Relaxed surfaces of NiMnO3 (R-3)

Miller indices refer to the conventional cell with roughly a = 4.9 Å, c = 13.6 Å. A slab's termination, or an adsorbate's site, needn't be the most stable one. Unless it was free, the lattice is the bulk crystal's, which may come from another functional.

A (0001) slab with H added as an adsorbate (1 H, 4 Mn, 4 Ni and 12 O atoms, net moment 5 μB), relaxed in RPBE with the first 11 atoms held:
21
Lattice="4.9608 0 0 -2.4804 4.2962 0 0 0 22.8469" pbc="T T F"
Ni 0 0 6.321
O 3.161 0.03 6.79
O 0.926 1.543 6.79
O 3.354 2.722 6.79
Mn 0 2.864 7.772
Mn 2.48 1.432 7.941
O -0.84 1.573 8.944
O 1.539 2.782 8.944
O -0.698 4.238 8.944
Ni 0 0 9.839
Ni 0 2.864 10.508
O 3.434 0.056 11.435
O 0.856 1.313 11.422
O 3.199 2.941 11.443
Mn 2.537 1.391 12.408
Mn 0.058 0.078 12.578
O 1.578 0.171 13.632
O 4.028 1.34 13.594
O 1.845 2.862 13.752
Ni -0.082 2.9 14.08
H 2.442 2.772 14.523

A (01-12) slab (6 Mn, 6 Ni and 18 O atoms, net moment 6 μB), relaxed in r2SCAN+U:
30
Lattice="4.9082 0 0 0 5.3513 0 0 0 23.8402" pbc="T T F"
O 4.236 3.881 7.196
O 3.304 1.337 7.316
Ni 2.575 4.76 7.627
Mn 4.809 2.281 7.738
O 0.983 0.727 8.197
O 1.521 3.199 8.286
Mn 2.425 1.69 8.952
Ni 0.038 4.552 9.05
O 4.072 2.572 9.384
O 3.146 5.336 9.505
O 1.759 1.695 10.735
O 0.825 4.465 10.886
Ni 0.014 2.516 11.18
Mn 2.453 5.331 11.248
O 3.413 3.84 11.887
O 3.949 0.959 11.953
Mn 0.001 4.82 12.592
Ni 2.441 2.284 12.66
O 1.629 0.334 12.954
O 0.695 3.104 13.105
O 4.216 4.815 14.335
O 3.291 2.227 14.457
Ni 2.416 0.247 14.79
Mn 0.029 3.109 14.888
O 0.933 1.601 15.554
O 1.471 4.073 15.643
Mn 2.553 2.518 16.103
Ni 4.787 0.04 16.214
O 4.058 3.462 16.524
O 3.127 0.918 16.644

A (10-14) slab (8 Mn, 8 Ni and 24 O atoms, net moment 8 μB), relaxed in r2SCAN+U:
40
Lattice="4.9082 0 0 0 7.2613 0 0 0 24.6915" pbc="T T F"
O 3.968 3.009 7.214
O 3.052 0.485 7.839
O 1.657 3.996 7.865
Mn 2.568 2.256 8.078
Ni 2.445 5.765 8.237
Ni 4.774 0.099 8.649
Mn 0.05 3.526 8.633
O 0.822 1.806 8.818
O 4.264 5.341 8.839
O 3.422 2.75 9.611
O 1.485 6.429 9.79
O 0.692 3.858 10.47
O 4.095 0.067 10.559
Mn 0.006 5.577 10.665
Ni 0.008 1.877 10.814
Ni 2.441 3.35 11.232
Mn 2.45 6.871 11.354
O 3.27 5.141 11.476
O 1.777 1.356 11.573
O 0.955 6.045 12.226
O 3.953 2.468 12.465
O 3.131 7.157 13.119
O 1.638 3.372 13.216
Mn 2.458 1.643 13.338
Ni 2.467 5.163 13.46
Ni 4.9 6.636 13.878
Mn 4.902 2.937 14.027
O 0.813 1.185 14.133
O 4.216 4.655 14.222
O 3.424 2.084 14.902
O 1.486 5.763 15.08
O 0.644 3.173 15.853
O 4.086 6.708 15.874
Ni 0.134 1.153 16.042
Mn 4.858 4.988 16.059
Ni 2.463 2.749 16.455
Mn 2.34 6.257 16.613
O 3.251 4.517 16.827
O 1.857 0.767 16.852
O 0.94 5.504 17.478

A (11-20) slab (10 Mn, 10 Ni and 30 O atoms, net moment 10 μB), relaxed in r2SCAN+U:
50
Lattice="5.3513 0 0 0.8495 7.2115 0 0 0 26.0084" pbc="T T F"
O 3.139 5.473 7.195
O 4.939 2.818 7.364
O 0.909 0.655 7.456
Ni 1.444 2.572 8.135
Ni 4.631 4.62 8.051
Mn 1.866 6.127 8.135
Mn 4.637 1.202 8.157
O 5.346 6.571 8.659
O 1.388 4.398 8.885
O 3.027 1.798 9.038
O 5.496 1.834 9.663
O 2.592 6.45 9.782
O 3.97 4.244 9.884
Mn 2.232 4.73 10.545
Ni 4.576 6.179 10.48
Ni 1.707 1.041 10.583
Mn 3.96 2.49 10.561
O 2.247 2.977 11.235
O 3.631 0.777 11.359
O 0.743 5.383 11.495
O 3.202 5.443 12.049
O 4.837 2.833 12.195
O 0.866 0.63 12.337
Mn 4.485 1.131 13.009
Ni 1.437 2.558 13.02
Ni 4.764 4.654 12.988
Mn 1.716 6.081 13
O 5.335 6.582 13.671
O 1.364 4.379 13.814
O 2.999 1.769 13.959
O 5.458 1.829 14.514
O 2.57 6.435 14.649
O 3.954 4.234 14.774
Mn 2.24 4.721 15.447
Ni 4.494 6.17 15.425
Ni 1.625 1.032 15.529
Mn 3.969 2.481 15.464
O 2.231 2.967 16.124
O 3.608 0.762 16.227
O 0.704 5.378 16.345
O 3.173 5.414 16.971
O 4.813 2.814 17.123
O 0.855 0.64 17.35
Mn 4.335 1.085 17.873
Ni 4.757 4.639 17.874
Mn 1.564 6.01 17.851
Ni 1.57 2.592 17.957
O 1.261 4.393 18.645
O 5.292 6.556 18.553
O 3.062 1.738 18.814

A (10-17) slab (12 Mn, 12 Ni and 36 O atoms, net moment 12 μB), relaxed in r2SCAN+U:
60
Lattice="4.9082 0 0 -2.4541 10.9076 0 0 0 25.5758" pbc="T T F"
O 3.937 0.281 7.273
O 1.617 1.334 7.629
Ni 2.449 3.004 7.802
O -0.642 2.911 8.252
Mn 0.092 10.671 8.295
Mn 0.013 1.152 8.527
O 0.6 8.908 8.474
O 1.582 4.298 8.871
O -1.645 10.436 9.138
Ni -0.011 7.183 9.336
O -0.824 5.421 9.368
Ni 2.326 8.759 9.365
O 3.397 0.654 9.646
Mn 0.027 3.755 9.828
O 1.795 6.886 10.043
O 0.697 1.993 10.156
Mn 2.491 5.11 10.287
O -0.977 8.167 10.697
O 3.312 3.499 10.814
Ni 0.014 0.137 11.013
Ni 2.442 1.713 11.028
O 1.638 9.226 11.217
O 0.96 4.56 11.305
Mn 2.453 7.565 11.756
O -0.673 10.733 11.861
O 3.137 5.84 11.959
Mn -0.009 8.984 12.094
O 3.957 1.138 12.434
O 0.809 7.329 12.638
Ni 2.444 4.022 12.777
Ni 0.01 5.51 12.799
O 1.645 2.203 12.938
O -1.503 8.394 13.142
Mn 2.463 0.548 13.482
O -0.683 3.692 13.616
O 0.673 9.707 13.714
Mn 0.002 1.968 13.82
O 1.494 4.972 14.271
O 0.816 0.307 14.359
Ni 0.012 7.82 14.548
Ni 2.44 9.395 14.563
O -0.858 6.034 14.761
O 3.431 1.366 14.879
Mn -0.037 4.423 15.289
O 1.757 7.54 15.42
O 0.659 2.646 15.533
Mn 2.427 5.777 15.747
O -0.943 8.879 15.929
Ni 0.128 0.773 16.211
Ni 2.465 2.35 16.24
O 3.278 4.112 16.207
O 1.645 10.005 16.438
O 0.872 5.235 16.705
Mn 2.441 8.381 17.048
O 1.854 0.624 17.102
O 3.096 6.622 17.324
Mn -0.092 9.769 17.281
Ni 0.005 6.528 17.774
O 0.837 8.199 17.947
O -1.483 9.251 18.303

A (3-1-24) slab (16 Mn, 16 Ni and 48 O atoms, net moment 17.9 μB), relaxed in r2SCAN+U:
80
Lattice="5.3513 0 0 -0.8495 12.1806 0 0 0 26.588" pbc="T T F"
O 1.691 11.629 7.183
O 1.25 8.922 7.454
O 0.266 5.912 8.034
Mn 2.414 0.943 8.178
Ni 1.651 7.226 8.164
O 2.918 5.636 8.349
Mn 1.094 10.375 8.343
Ni 1.417 4.432 8.493
O 4.899 3.601 8.586
O 4.139 0.936 8.82
O 2.315 2.71 8.916
Mn 4.442 5.281 9.33
O 0.494 12.112 9.295
O 2.479 10.172 9.522
Ni 3.986 11.472 9.585
Mn 4.032 2.541 9.814
O -0.086 9.698 9.77
Ni 3.707 8.532 9.92
O 1.792 7.702 10.069
O 0.832 4.985 10.346
O 4.509 6.859 10.455
O 3.592 4.162 10.687
O 0.138 2.109 10.942
Ni 1.712 3.329 11.006
Mn 1.374 9.361 10.954
Ni 1.447 0.458 11.239
O 3.012 1.687 11.268
Mn 0.863 6.57 11.277
O 4.008 11.81 11.516
O 3.097 9.113 11.776
O 1.387 10.952 11.951
O 0.506 8.273 12.176
Mn 4.488 1.321 12.37
O 2.36 6.195 12.374
Ni 3.921 7.427 12.467
Ni 3.697 4.561 12.637
O -0.107 5.807 12.741
Mn 3.111 10.728 12.771
O 1.748 3.744 12.964
O 0.86 1.058 13.203
O 4.491 2.897 13.385
O 3.604 0.211 13.624
Mn 1.391 5.408 13.817
O 4.609 10.329 13.847
Ni 0.804 11.575 13.951
Ni 0.581 8.709 14.121
Mn 0.863 2.635 14.218
O 2.141 9.941 14.214
O 3.995 7.863 14.412
O 3.114 5.184 14.637
O 1.405 7.023 14.812
O 0.494 4.326 15.072
O 2.339 2.268 15.32
Ni 3.904 3.497 15.349
Mn 3.639 9.567 15.311
Ni 3.639 0.627 15.582
O 5.213 1.847 15.646
Mn 3.128 6.775 15.634
O 0.909 11.974 15.901
O -0.007 9.277 16.133
O 3.67 11.151 16.242
O 2.71 8.434 16.519
Ni 0.795 7.604 16.668
Mn 1.32 1.415 16.774
O 4.588 6.438 16.818
Ni 0.516 4.664 17.003
O 2.023 5.964 17.066
O 4.008 4.024 17.293
Mn 0.06 10.855 17.259
O 3.036 1.246 17.672
O 1.212 3.019 17.768
O 0.453 0.354 18.002
Ni 3.085 11.705 18.095
Mn 3.408 5.761 18.245
O 1.583 10.5 18.239
Mn 2.938 3.013 18.41
Ni 2.851 8.91 18.424
O 4.235 10.224 18.554
O 3.252 7.214 19.134
O 2.811 4.507 19.405

A (21-37) slab (18 Mn, 18 Ni and 54 O atoms, net moment 18 μB), relaxed in r2SCAN+U:
90
Lattice="8.7646 0 0 -0.8557 8.7227 0 0 0 25.4077" pbc="T T F"
O -0.248 4.58 7.347
O 1.233 6.868 7.288
Ni 0.841 8.719 7.433
O 6.38 6.177 7.582
Mn -0.503 6.32 7.676
O 7.816 8.204 7.723
Mn 5.941 8 8.036
O 6.708 1.051 8.229
O 4.153 7.647 8.239
Ni 5.471 4.705 8.449
Ni 2.698 6.206 8.379
O 4.239 3.137 8.513
O 2.774 0.895 8.602
O 0.658 2.37 8.727
Mn 2.538 2.735 8.968
Mn 0.013 4.059 9.054
O 1.892 4.514 9.096
O 6.922 3.733 9.402
O -0.26 5.968 9.433
Ni 8.303 0.918 9.493
Ni 5.637 2.059 9.499
O 4.412 5.63 9.799
O 6.117 7.818 9.839
O 2.383 7.22 10.084
Mn 4.278 7.5 10.128
Mn 2.763 0.29 10.377
O 4.644 0.581 10.439
O 0.061 8.684 10.636
O 2.582 2.18 10.712
Ni 1.367 5.66 10.832
Ni 7.56 6.955 10.867
O 7.257 1.749 11.02
O 0.137 3.952 11.009
O 5.176 3.326 11.275
Mn 7.069 3.623 11.315
Mn 4.629 5.094 11.588
O 6.52 5.418 11.609
O 2.794 4.786 11.915
O 4.451 6.98 11.928
Ni 4.184 1.825 12.082
Ni 1.523 3.095 12.126
O 2.86 0.121 12.267
O 0.355 6.618 12.262
O 7.065 8.174 12.518
Mn 0.18 8.499 12.587
Mn 7.391 1.233 12.821
O 0.507 1.558 12.889
O 5.568 0.889 13.141
O 7.217 3.114 13.146
Ni 6.048 6.637 13.282
Ni 3.388 7.907 13.326
O 3.121 2.752 13.479
O 4.778 4.946 13.493
O 1.052 4.314 13.798
Mn 2.943 4.638 13.819
Mn 0.503 6.109 14.093
O 2.395 6.406 14.132
O 7.435 5.779 14.398
O 0.315 7.983 14.388
Ni 0.011 2.777 14.541
Ni 6.204 4.072 14.576
O 4.99 7.552 14.695
O 7.511 1.048 14.771
O 3.784 0.428 14.968
Mn 5.664 0.72 15.031
Mn 3.294 2.232 15.28
O 5.189 2.511 15.323
O 1.455 1.914 15.569
O 3.16 4.102 15.609
Ni 0.125 0.091 15.915
Ni 1.935 7.673 15.908
O 7.832 3.764 15.974
O 0.65 5.999 16.006
O 5.68 5.217 16.312
Mn 7.559 5.673 16.354
Mn 5.034 6.997 16.439
O 6.914 7.362 16.681
O 5.654 0.114 16.806
O 3.333 6.595 16.895
Ni 4.873 3.526 17.029
Ni 2.1 5.027 16.958
O 3.419 2.085 17.169
O 0.864 8.681 17.178
Mn 1.631 1.731 17.372
O 8.52 1.528 17.684
Mn 8.075 3.412 17.732
O 1.191 3.555 17.826
Ni 6.731 1.013 17.975
O 6.339 2.864 18.119
O 7.82 5.152 18.061

A (22-43) slab (18 Mn, 18 Ni and 54 O atoms, net moment 18 μB), relaxed in r2SCAN+U:
90
Lattice="8.5013 0 0 1.4169 9.4046 0 0 0 25.0485" pbc="T T F"
O 6.903 1.18 7.183
O 1.605 1.345 7.348
O 4.145 1.279 7.459
Ni 1.248 7.415 7.675
Mn 2.817 0.047 7.839
Mn 5.652 0.242 7.909
O 5.662 8.313 8.009
Ni 8.425 1.742 8.193
O 1.315 5.641 8.31
O 2.881 8.137 8.384
O 8.254 8.209 8.387
Ni 2.822 2.494 8.491
O 4.503 5.575 8.495
O 7.042 5.559 8.591
Mn 5.682 4.366 9.049
Mn 8.523 4.617 9.087
O 7.221 3.198 9.249
Ni 2.913 6.198 9.433
Ni 5.709 6.974 9.42
O 1.272 3.205 9.462
O 2.731 0.65 9.577
O 4.33 3.133 9.62
O 5.797 0.623 9.703
O 8.414 0.567 9.799
Mn 8.478 8.653 10.159
Mn 2.807 8.856 10.192
O 1.475 7.559 10.528
O 4.106 7.527 10.626
Ni 4.247 1.277 10.697
Ni 7.109 1.892 10.781
O 5.597 5.008 10.757
O 7.135 7.515 10.804
O 8.649 4.981 10.859
O 2.757 4.941 10.969
Mn 1.429 3.599 11.299
Mn 4.241 3.861 11.387
O 2.905 2.533 11.728
O 5.516 2.512 11.843
O 6.982 0.016 11.913
Ni 7.082 5.69 11.858
O 8.587 2.471 11.98
Ni 1.436 6.236 12.01
O 2.98 9.33 12.009
O 5.58 9.33 12.15
Mn 4.26 7.97 12.463
Mn 7.075 8.278 12.586
O 5.755 6.918 12.898
Ni 8.482 0.607 13.039
O 8.355 6.917 13.039
O 1.332 4.372 13.068
O 2.936 6.827 13.135
Ni 2.836 1.153 13.191
O 4.402 4.331 13.205
O 7.013 4.31 13.321
Mn 5.678 2.982 13.661
Mn 8.489 3.244 13.749
O 7.161 1.902 14.08
O 1.269 1.862 14.19
O 4.2 8.732 14.244
O 4.322 1.835 14.291
Ni 2.809 4.951 14.267
Ni 5.671 5.566 14.351
O 7.229 8.721 14.423
O 1.358 8.689 14.521
Mn 8.528 7.392 14.856
Mn 2.857 7.594 14.89
O 1.504 6.276 15.25
O 4.121 6.22 15.346
O 5.588 3.71 15.429
O 7.187 6.193 15.472
Ni 7.005 0.645 15.616
O 8.646 3.638 15.587
Ni 5.626 9.274 15.628
O 2.697 3.645 15.8
Mn 1.395 2.226 15.962
Mn 4.236 2.477 15.999
O 2.876 1.284 16.457
O 5.415 1.268 16.554
Ni 7.096 4.349 16.558
O 8.603 1.202 16.738
O 3.081 8.039 16.662
O 8.454 8.111 16.665
Ni 1.494 5.101 16.856
O 5.673 7.934 17.039
Mn 4.266 6.601 17.14
Mn 7.101 6.796 17.21
Ni 1.586 8.833 17.373
O 5.773 5.564 17.59
O 8.313 5.498 17.7
O 3.015 5.663 17.865
